Relaxed structures from a DFT study of the (103)[010] symmetric tilt grain boundary in C11b WSi2

They can include metastable forms and reference structures, such as a clean host or a free molecule. Learned potentials proposed many of the starting structures, and made any amorphous part.

One form of the boundary (WSi2), relaxed in r2SCAN:
{"group": "Cmcm", "cell": {"a": 3.212, "b": 12.399, "c": 28.349}, "sites": [["Si", "4c", 0, 0.0401, 0.25], ["Si", "4c", 0, 0.3681, 0.25], ["Si", "8f", 0, 0.0324, 0.6072], ["Si", "8f", 0, 0.1634, 0.6785], ["Si", "8f", 0, 0.1687, 0.1785], ["Si", "8f", 0, 0.2332, 0.5361], ["Si", "8f", 0, 0.3642, 0.6066], ["Si", "8f", 0, 0.4346, 0.0353], ["W", "4c", 0, 0.2969, 0.75], ["W", "8f", 0, 0.1006, 0.0357], ["W", "8f", 0, 0.3019, 0.1071], ["W", "8f", 0, 0.4976, 0.6781]]}

The boundary's supercell (140 Si and 70 W atoms), relaxed in r2SCAN:
210
Lattice="8.029 -6.1993 0 8.029 6.1993 0 0 0 28.3494" pbc="T T T"
Si 8.029 -5.8 0.969
W 6.423 -3.746 0.965
W 9.635 -3.746 0.965
Si 4.817 -1.686 0.952
Si 8.029 -1.686 0.952
Si 11.241 -1.686 0.952
Si 3.212 0.4 0.969
Si 6.423 0.4 0.969
Si 9.635 0.4 0.969
Si 12.846 0.4 0.969
W 4.817 2.454 0.965
W 8.029 2.454 0.965
W 11.241 2.454 0.965
Si 6.423 4.513 0.952
Si 9.635 4.513 0.952
Si 8.029 -4.176 2.989
Si 3.212 -2.093 2.988
Si 6.423 -2.093 2.988
Si 9.635 -2.093 2.988
Si 12.846 -2.093 2.988
W 1.606 -0.033 2.977
W 4.817 -0.033 2.977
W 8.029 -0.033 2.977
W 11.241 -0.033 2.977
W 14.452 -0.033 2.977
Si 3.212 2.024 2.989
Si 6.423 2.024 2.989
Si 9.635 2.024 2.989
Si 12.846 2.024 2.989
Si 8.029 4.106 2.988
Si 6.423 -4.566 5.017
Si 9.635 -4.566 5.017
W 4.817 -2.52 5.017
W 8.029 -2.52 5.017
W 11.241 -2.52 5.017
Si 3.212 -0.499 5.017
Si 6.423 -0.499 5.017
Si 9.635 -0.499 5.017
Si 12.846 -0.499 5.017
Si 4.817 1.633 5.017
Si 8.029 1.633 5.017
Si 11.241 1.633 5.017
W 6.423 3.679 5.017
W 9.635 3.679 5.017
Si 8.029 5.7 5.017
Si 8.029 -4.176 7.044
Si 3.212 -2.093 7.045
Si 6.423 -2.093 7.045
Si 9.635 -2.093 7.045
Si 12.846 -2.093 7.045
Si 3.212 2.024 7.044
Si 6.423 2.024 7.044
Si 9.635 2.024 7.044
Si 12.846 2.024 7.044
Si 8.029 4.106 7.045
W 1.606 -0.033 7.056
W 4.817 -0.033 7.056
W 8.029 -0.033 7.056
W 11.241 -0.033 7.056
W 14.452 -0.033 7.056
Si 8.029 -5.8 9.065
W 6.423 -3.746 9.068
W 9.635 -3.746 9.068
Si 4.817 -1.686 9.081
Si 8.029 -1.686 9.081
Si 11.241 -1.686 9.081
Si 3.212 0.4 9.065
Si 6.423 0.4 9.065
Si 9.635 0.4 9.065
Si 12.846 0.4 9.065
W 4.817 2.454 9.068
W 8.029 2.454 9.068
W 11.241 2.454 9.068
Si 6.423 4.513 9.081
Si 9.635 4.513 9.081
Si 4.817 -3.308 11.081
Si 8.029 -3.308 11.081
Si 11.241 -3.308 11.081
W 3.212 -1.248 11.093
W 6.423 -1.248 11.093
W 9.635 -1.248 11.093
W 12.846 -1.248 11.093
Si 1.606 0.81 11.103
Si 4.817 0.81 11.103
Si 8.029 0.81 11.103
Si 11.241 0.81 11.103
Si 14.452 0.81 11.103
Si 6.423 2.891 11.081
Si 9.635 2.891 11.081
W 8.029 4.951 11.093
W 8.029 -4.951 13.115
Si 6.423 -2.891 13.127
Si 9.635 -2.891 13.127
Si 1.606 -0.81 13.105
Si 4.817 -0.81 13.105
Si 8.029 -0.81 13.105
Si 11.241 -0.81 13.105
Si 14.452 -0.81 13.105
W 3.212 1.248 13.115
W 6.423 1.248 13.115
W 9.635 1.248 13.115
W 12.846 1.248 13.115
Si 4.817 3.308 13.127
Si 8.029 3.308 13.127
Si 11.241 3.308 13.127
Si 6.423 -4.513 15.127
Si 9.635 -4.513 15.127
W 4.817 -2.454 15.14
W 8.029 -2.454 15.14
W 11.241 -2.454 15.14
Si 3.212 -0.4 15.143
Si 6.423 -0.4 15.143
Si 9.635 -0.4 15.143
Si 12.846 -0.4 15.143
Si 4.817 1.686 15.127
Si 8.029 1.686 15.127
Si 11.241 1.686 15.127
W 6.423 3.746 15.14
W 9.635 3.746 15.14
Si 8.029 5.8 15.143
Si 8.029 -4.106 17.163
Si 3.212 -2.024 17.164
Si 6.423 -2.024 17.164
Si 9.635 -2.024 17.164
Si 12.846 -2.024 17.164
W 1.606 0.033 17.152
W 4.817 0.033 17.152
W 8.029 0.033 17.152
W 11.241 0.033 17.152
W 14.452 0.033 17.152
Si 3.212 2.093 17.163
Si 6.423 2.093 17.163
Si 9.635 2.093 17.163
Si 12.846 2.093 17.163
Si 8.029 4.176 17.164
Si 8.029 -5.7 19.191
W 6.423 -3.679 19.191
W 9.635 -3.679 19.191
Si 4.817 -1.633 19.191
Si 8.029 -1.633 19.191
Si 11.241 -1.633 19.191
Si 3.212 0.499 19.191
Si 6.423 0.499 19.191
Si 9.635 0.499 19.191
Si 12.846 0.499 19.191
W 4.817 2.52 19.191
W 8.029 2.52 19.191
W 11.241 2.52 19.191
Si 6.423 4.566 19.191
Si 9.635 4.566 19.191
Si 8.029 -4.106 21.22
Si 3.212 -2.024 21.219
Si 6.423 -2.024 21.219
Si 9.635 -2.024 21.219
Si 12.846 -2.024 21.219
W 1.606 0.033 21.231
W 4.817 0.033 21.231
W 8.029 0.033 21.231
W 11.241 0.033 21.231
W 14.452 0.033 21.231
Si 3.212 2.093 21.22
Si 6.423 2.093 21.22
Si 9.635 2.093 21.22
Si 12.846 2.093 21.22
Si 8.029 4.176 21.219
W 4.817 -2.454 23.243
W 8.029 -2.454 23.243
W 11.241 -2.454 23.243
Si 3.212 -0.4 23.239
Si 6.423 -0.4 23.239
Si 9.635 -0.4 23.239
Si 12.846 -0.4 23.239
W 6.423 3.746 23.243
W 9.635 3.746 23.243
Si 8.029 5.8 23.239
Si 6.423 -4.513 23.256
Si 9.635 -4.513 23.256
Si 4.817 1.686 23.256
Si 8.029 1.686 23.256
Si 11.241 1.686 23.256
W 8.029 -4.951 25.267
Si 6.423 -2.891 25.255
Si 9.635 -2.891 25.255
Si 1.606 -0.81 25.278
Si 4.817 -0.81 25.278
Si 8.029 -0.81 25.278
Si 11.241 -0.81 25.278
Si 14.452 -0.81 25.278
W 3.212 1.248 25.267
W 6.423 1.248 25.267
W 9.635 1.248 25.267
W 12.846 1.248 25.267
Si 4.817 3.308 25.255
Si 8.029 3.308 25.255
Si 11.241 3.308 25.255
Si 4.817 -3.308 27.302
Si 8.029 -3.308 27.302
Si 11.241 -3.308 27.302
W 3.212 -1.248 27.29
W 6.423 -1.248 27.29
W 9.635 -1.248 27.29
W 12.846 -1.248 27.29
Si 1.606 0.81 27.28
Si 4.817 0.81 27.28
Si 8.029 0.81 27.28
Si 11.241 0.81 27.28
Si 14.452 0.81 27.28
Si 6.423 2.891 27.302
Si 9.635 2.891 27.302
W 8.029 4.951 27.29

The boundary's supercell (140 Si and 70 W atoms), relaxed in r2SCAN:
210
Lattice="8.029 -6.1993 0 8.029 6.1993 0 0 0 28.3494" pbc="T T T"
Si 4.863 -1.686 0.949
Si 8.075 -1.687 0.949
Si 11.287 -1.687 0.949
Si 6.469 4.513 0.949
Si 9.681 4.513 0.949
Si 8.073 -5.801 0.967
W 6.467 -3.746 0.963
W 9.679 -3.746 0.963
Si 3.255 0.399 0.967
Si 6.467 0.399 0.967
Si 9.678 0.399 0.967
Si 12.89 0.399 0.967
W 4.861 2.453 0.963
W 8.073 2.453 0.963
W 11.284 2.453 0.963
Si 8.072 -4.176 2.987
Si 3.252 -2.093 2.985
Si 6.464 -2.093 2.985
Si 9.675 -2.093 2.985
Si 12.887 -2.094 2.985
W 1.681 -0.033 2.976
W 4.893 -0.033 2.976
W 8.104 -0.033 2.976
W 11.316 -0.033 2.976
W 14.528 -0.033 2.976
Si 3.255 2.023 2.987
Si 6.466 2.023 2.987
Si 9.678 2.024 2.987
Si 12.89 2.023 2.987
Si 8.07 4.106 2.985
Si 6.423 -4.565 5.015
Si 9.635 -4.565 5.015
W 4.817 -2.522 5.015
W 8.029 -2.522 5.015
W 11.241 -2.522 5.014
Si 3.212 -0.501 5.015
Si 6.423 -0.502 5.015
Si 9.635 -0.502 5.015
Si 12.846 -0.501 5.014
Si 4.818 1.635 5.015
Si 8.029 1.635 5.014
Si 11.241 1.635 5.014
W 6.423 3.678 5.014
W 9.635 3.677 5.014
Si 8.029 5.698 5.014
Si 7.986 -4.176 7.042
Si 3.171 -2.093 7.044
Si 6.383 -2.094 7.044
Si 9.594 -2.094 7.044
Si 12.806 -2.093 7.043
Si 3.169 2.023 7.042
Si 6.38 2.023 7.042
Si 9.592 2.023 7.042
Si 12.803 2.024 7.042
Si 7.988 4.106 7.043
W 1.531 -0.033 7.053
W 4.742 -0.033 7.053
W 7.954 -0.033 7.053
W 11.165 -0.033 7.053
W 14.377 -0.033 7.053
Si 7.985 -5.801 9.062
W 6.379 -3.746 9.066
W 9.591 -3.746 9.066
Si 4.771 -1.687 9.08
Si 7.983 -1.687 9.08
Si 11.195 -1.687 9.08
Si 3.168 0.399 9.062
Si 6.379 0.399 9.062
Si 9.591 0.399 9.062
Si 12.803 0.399 9.062
W 4.774 2.453 9.066
W 7.985 2.453 9.066
W 11.197 2.453 9.066
Si 6.377 4.513 9.08
Si 9.589 4.513 9.08
Si 4.771 -3.308 11.079
Si 7.983 -3.308 11.079
Si 11.194 -3.308 11.079
W 3.165 -1.248 11.091
W 6.377 -1.248 11.091
W 9.589 -1.248 11.091
W 12.8 -1.248 11.091
Si 1.559 0.81 11.101
Si 4.771 0.81 11.101
Si 7.983 0.81 11.101
Si 11.194 0.81 11.101
Si 14.406 0.81 11.101
Si 6.377 2.891 11.079
Si 9.589 2.891 11.079
W 7.983 4.951 11.091
W 7.983 -4.951 13.113
Si 6.377 -2.892 13.125
Si 9.589 -2.891 13.125
Si 1.559 -0.81 13.103
Si 4.771 -0.81 13.103
Si 7.982 -0.81 13.103
Si 11.194 -0.81 13.103
Si 14.406 -0.81 13.103
W 3.165 1.248 13.113
W 6.377 1.248 13.113
W 9.589 1.248 13.113
W 12.8 1.248 13.113
Si 4.771 3.308 13.125
Si 7.983 3.308 13.125
Si 11.194 3.308 13.125
Si 6.377 -4.513 15.124
Si 9.589 -4.513 15.124
W 4.774 -2.453 15.138
W 7.985 -2.453 15.138
W 11.197 -2.453 15.138
Si 3.168 -0.399 15.142
Si 6.379 -0.399 15.142
Si 9.591 -0.399 15.142
Si 12.803 -0.399 15.142
Si 4.771 1.687 15.124
Si 7.983 1.687 15.124
Si 11.195 1.686 15.124
W 6.379 3.746 15.138
W 9.591 3.746 15.138
Si 7.985 5.801 15.142
Si 7.988 -4.106 17.16
Si 3.168 -2.023 17.162
Si 6.38 -2.024 17.161
Si 9.592 -2.023 17.162
Si 12.803 -2.023 17.162
W 1.53 0.033 17.151
W 4.742 0.033 17.151
W 7.954 0.033 17.151
W 11.165 0.033 17.151
W 14.377 0.033 17.151
Si 3.171 2.094 17.16
Si 6.383 2.093 17.16
Si 9.594 2.093 17.16
Si 12.806 2.093 17.16
Si 7.986 4.176 17.162
Si 8.029 -5.698 19.189
W 6.423 -3.677 19.189
W 9.635 -3.678 19.189
Si 4.817 -1.635 19.189
Si 8.029 -1.635 19.189
Si 11.24 -1.635 19.189
Si 3.212 0.501 19.189
Si 6.423 0.502 19.189
Si 9.635 0.502 19.189
Si 12.846 0.501 19.189
W 4.817 2.522 19.189
W 8.029 2.522 19.189
W 11.24 2.522 19.189
Si 6.423 4.565 19.189
Si 9.635 4.565 19.189
Si 8.069 -4.106 21.218
Si 3.255 -2.024 21.217
Si 6.466 -2.023 21.217
Si 9.678 -2.023 21.217
Si 12.889 -2.023 21.217
W 1.681 0.033 21.228
W 4.893 0.033 21.227
W 8.104 0.033 21.227
W 11.316 0.033 21.228
W 14.527 0.033 21.228
Si 3.252 2.093 21.218
Si 6.464 2.094 21.218
Si 9.675 2.094 21.218
Si 12.887 2.093 21.218
Si 8.072 4.176 21.217
W 4.861 -2.453 23.241
W 8.073 -2.453 23.241
W 11.284 -2.453 23.241
Si 3.255 -0.399 23.237
Si 6.467 -0.399 23.237
Si 9.679 -0.399 23.237
Si 12.89 -0.399 23.237
W 6.467 3.746 23.241
W 9.679 3.746 23.241
Si 8.073 5.801 23.237
Si 6.469 -4.513 23.255
Si 9.681 -4.513 23.255
Si 4.863 1.687 23.255
Si 8.075 1.687 23.255
Si 11.287 1.687 23.255
W 8.075 -4.951 25.266
Si 6.469 -2.891 25.253
Si 9.681 -2.891 25.253
Si 1.652 -0.81 25.275
Si 4.864 -0.81 25.275
Si 8.075 -0.81 25.275
Si 11.287 -0.81 25.275
Si 14.499 -0.81 25.275
W 3.258 1.248 25.266
W 6.469 1.248 25.266
W 9.681 1.248 25.266
W 12.893 1.248 25.266
Si 4.864 3.308 25.253
Si 8.075 3.308 25.253
Si 11.287 3.308 25.254
Si 4.864 -3.308 27.3
Si 8.075 -3.308 27.3
Si 11.287 -3.308 27.3
W 3.258 -1.248 27.288
W 6.469 -1.248 27.287
W 9.681 -1.248 27.287
W 12.893 -1.248 27.287
Si 1.652 0.81 27.278
Si 4.864 0.81 27.278
Si 8.076 0.81 27.278
Si 11.287 0.81 27.278
Si 14.499 0.81 27.278
Si 6.469 2.891 27.3
Si 9.681 2.892 27.3
W 8.075 4.951 27.288

The cleaved cell (28 Si and 14 W atoms), relaxed in r2SCAN:
42
Lattice="3.2116 0 0 -1.6058 6.1993 0 0 0 41.3494" pbc="T T F"
Si 1.605 5.692 7.469
Si 1.605 1.711 7.56
W -0.001 3.669 7.635
Si -0.001 2.051 9.534
Si 1.605 4.103 9.529
W -0.001 6.194 9.519
Si -0.001 0.413 11.542
W 1.605 2.472 11.588
Si -0.001 4.536 11.565
Si 1.605 0.816 13.59
Si -0.001 2.893 13.577
W 1.605 4.956 13.589
W -0.001 1.246 15.615
Si 1.605 3.307 15.62
Si -0.001 5.387 15.598
Si 1.605 1.678 17.621
W -0.001 3.739 17.636
Si 1.605 5.792 17.638
W 1.605 0.024 19.649
Si -0.001 2.084 19.657
Si 1.605 4.165 19.659
Si -0.001 0.49 21.686
W 1.605 2.509 21.685
Si -0.001 4.553 21.686
W 1.605 0.022 23.72
Si -0.001 2.083 23.715
Si 1.605 4.163 23.714
W -0.001 3.737 25.732
Si 1.605 5.793 25.734
Si 1.605 1.678 25.751
W -0.001 1.247 27.76
Si 1.605 3.306 27.756
Si -0.001 5.384 27.773
Si 1.605 0.827 29.784
Si -0.001 2.902 29.807
W 1.605 4.962 29.761
Si -0.001 0.393 31.819
W 1.605 2.484 31.83
Si -0.001 4.541 31.814
W -0.001 6.159 33.714
Si 1.605 4.201 33.788
Si -0.001 1.983 33.88
